Relaxed point defects in Mg2GeO4 (Fd-3m)

Each is one defect in a periodic cell, named by the atoms that it adds and removes. Nearby atoms may have rearranged, and its site needn't be the most stable one. Unless it was free, the lattice is the bulk crystal's, which may come from another functional.

One O vacancy (Ge12Mg24O47), relaxed in r2SCAN:
83
Lattice="8.248 -4.124 4.124 -4.124 4.124 8.248 -16.496 4.124 20.6199" pbc="T T T"
O 0.014 0.017 2.06
O 4.117 -2.06 4.123
O -0.003 0.003 6.174
Mg -4.132 2.032 6.195
O -2.054 2.076 6.195
Ge 3.087 -1.03 7.218
O 4.11 -2.059 8.246
O -2.049 -0.003 8.25
Mg -0.003 -0.006 8.246
O 2.056 -0.002 8.246
Mg -6.178 2.033 8.241
Mg 6.17 -2.057 8.26
O -4.113 2.073 8.259
Ge -3.108 1 9.263
O 2.05 -2.067 10.298
O 0.002 -0.005 10.313
Mg 2.06 -0.011 10.306
O -2.069 2.022 10.304
Mg 0.005 2.048 10.316
O -6.178 2.077 10.319
Ge -1.031 -1.033 11.339
Ge -5.152 3.097 11.346
O -2.059 -0.004 12.371
O 2.057 0.002 12.378
Mg 4.115 -0.01 12.363
O -8.279 2.051 12.379
O -4.12 2.067 12.367
Mg -2.061 2.052 12.375
Mg -8.255 4.119 12.403
O -6.18 4.126 12.364
Ge 1.01 1.023 13.397
Mg 0.012 -2.058 14.42
O -4.121 -0.012 14.435
Mg -2.059 0.004 14.426
O -0.007 -0.002 14.439
O -6.186 2.046 14.419
Mg -4.13 2.06 14.433
O -2.066 2.063 14.436
O -8.229 4.14 14.439
Mg -6.21 4.118 14.441
Ge -9.389 2.982 15.355
O -2.076 -0.034 16.504
O -4.125 2.045 16.497
O -8.231 2.064 16.51
Mg -6.21 2.064 16.489
Mg -12.343 4.119 16.489
O -10.306 4.14 16.514
Ge -3.095 1.019 17.528
O -4.118 -0.035 18.545
Mg -8.26 2.068 18.528
Mg -10.305 4.119 18.534
Mg -6.202 0.009 18.559
O -10.33 2.051 18.555
O -6.178 2.06 18.563
O -12.381 4.127 18.566
O -8.247 4.123 18.569
Ge -13.398 3.096 19.594
O -6.183 -0.005 20.612
Mg -10.315 2.06 20.613
O -8.254 2.054 20.609
O -4.124 2.065 20.612
O -14.436 4.14 20.636
O -10.323 4.127 20.62
Mg -8.252 4.12 20.615
Ge -7.225 1.02 21.627
Ge -11.353 5.154 21.649
O -6.19 2.056 22.645
O -10.303 2.061 22.688
Mg -14.45 4.015 22.665
O -12.404 4.13 22.67
Ge -9.277 3.092 23.712
Mg -6.199 2.046 24.641
O -14.45 4.132 24.71
O -10.305 4.109 24.74
Mg -12.381 4.153 24.738
O -16.492 6.175 24.712
O -8.234 2.056 24.755
Ge -15.47 5.155 25.763
Mg -8.353 2.048 26.792
O -10.347 2.059 26.804
O -12.387 4.119 26.806
O -16.502 6.192 28.875
O -12.367 4.123 30.925
